Relaxed crystal structures

Ca2ZnAl3 (P63/mmc), relaxed in r2SCAN:
{"group": "P6_3/mmc", "cell": {"a": 5.645, "c": 9.01}, "sites": [["Ca", "4f", "1/3", "2/3", 0.066], ["Zn", "2a", 0, 0, 0], ["Al", "6h", 0.8311, 0.6622, 0.25]]}

Ca6Cu5Si7 (P-62m), relaxed in r2SCAN:
{"group": "P-62m", "cell": {"a": 6.98, "c": 8.583}, "sites": [["Ca", "6i", 0.6649, 0, 0.2545], ["Si", "1a", 0, 0, 0], ["Cu", "2c", "1/3", "2/3", 0], ["Si", "3f", 0.3348, 0, 0], ["Si", "1b", 0, 0, 0.5], ["Si", "2d", "1/3", "2/3", 0.5], ["Cu", "3g", 0.3326, 0, 0.5]]}

Ca4Cu7P5 (R3m), relaxed in r2SCAN:
{"group": "R3m", "cell": {"a": 3.994, "c": 58.336}, "sites": [["Ca", "3a", 0, 0, 0], ["Ca", "3a", 0, 0, 0.7946], ["Ca", "3a", 0, 0, 0.8626], ["Ca", "3a", 0, 0, 0.9314], ["Cu", "3a", 0, 0, 0.371], ["Cu", "3a", 0, 0, 0.0554], ["Cu", "3a", 0, 0, 0.7393], ["Cu", "3a", 0, 0, 0.4236], ["Cu", "3a", 0, 0, 0.1618], ["Cu", "3a", 0, 0, 0.5639], ["Cu", "3a", 0, 0, 0.6322], ["P", "3a", 0, 0, 0.6991], ["P", "3a", 0, 0, 0.0957], ["P", "3a", 0, 0, 0.4953], ["P", "3a", 0, 0, 0.2297], ["P", "3a", 0, 0, 0.2996]]}

Ca2Cu2ZnSi3 (Amm2), relaxed in r2SCAN:
{"group": "Amm2", "cell": {"a": 4.086, "b": 4.108, "c": 17.031}, "sites": [["Ca", "2a", 0, 0, 0.106], ["Ca", "2b", 0.5, 0, 0.8866], ["Cu", "2a", 0, 0, 0.7464], ["Cu", "2b", 0.5, 0, 0.2476], ["Si", "2a", 0, 0, 0.3217], ["Si", "2a", 0, 0, 0.4602], ["Zn", "2b", 0.5, 0, 0.5307], ["Si", "2b", 0.5, 0, 0.673]]}

Ca2Cu2ZnGe3 (Amm2), relaxed in r2SCAN:
{"group": "Amm2", "cell": {"a": 4.155, "b": 4.161, "c": 17.498}, "sites": [["Ca", "2a", 0, 0, 0.106], ["Ca", "2b", 0.5, 0, 0.8849], ["Cu", "2a", 0, 0, 0.7446], ["Cu", "2b", 0.5, 0, 0.2461], ["Ge", "2a", 0, 0, 0.3199], ["Ge", "2a", 0, 0, 0.4616], ["Zn", "2b", 0.5, 0, 0.5297], ["Ge", "2b", 0.5, 0, 0.67]]}

Ca2Cu2ZnGe3 (P21/m), relaxed in r2SCAN:
{"group": "P2_1/m", "cell": {"a": 8.265, "b": 4.163, "c": 9.013, "beta": 103.17}, "sites": [["Ca", "2e", 0.0537, 0.75, 0.2201], ["Ca", "2e", 0.5563, 0.75, 0.2199], ["Cu", "2e", 0.3785, 0.75, 0.4979], ["Cu", "2e", 0.8718, 0.75, 0.4992], ["Zn", "2e", 0.2653, 0.25, 0.0672], ["Ge", "2e", 0.7667, 0.25, 0.069], ["Ge", "2e", 0.3359, 0.25, 0.3476], ["Ge", "2e", 0.8383, 0.25, 0.3543]]}

Ca3Cu3Si4 (Cmcm), relaxed in r2SCAN:
{"group": "Cmcm", "cell": {"a": 4.217, "b": 44.627, "c": 4.035}, "sites": [["Ca", "4c", 0, 0.4604, 0.25], ["Ca", "4c", 0, 0.6183, 0.25], ["Ca", "4c", 0, 0.3027, 0.25], ["Cu", "4c", 0, 0.0664, 0.25], ["Cu", "4c", 0, 0.17, 0.25], ["Cu", "4c", 0, 0.7498, 0.25], ["Si", "4c", 0, 0.0149, 0.25], ["Si", "4c", 0, 0.9078, 0.25], ["Si", "4c", 0, 0.8554, 0.25], ["Si", "4c", 0, 0.2224, 0.25]]}

Ca3Cu3Ge4 (Cmcm), relaxed in r2SCAN:
{"group": "Cmcm", "cell": {"a": 4.219, "b": 45.654, "c": 4.147}, "sites": [["Ca", "4c", 0, 0.4606, 0.25], ["Ca", "4c", 0, 0.6183, 0.25], ["Ca", "4c", 0, 0.3024, 0.25], ["Cu", "4c", 0, 0.0669, 0.25], ["Cu", "4c", 0, 0.1696, 0.25], ["Cu", "4c", 0, 0.75, 0.25], ["Ge", "4c", 0, 0.0157, 0.25], ["Ge", "4c", 0, 0.9086, 0.25], ["Ge", "4c", 0, 0.8547, 0.25], ["Ge", "4c", 0, 0.2218, 0.25]]}
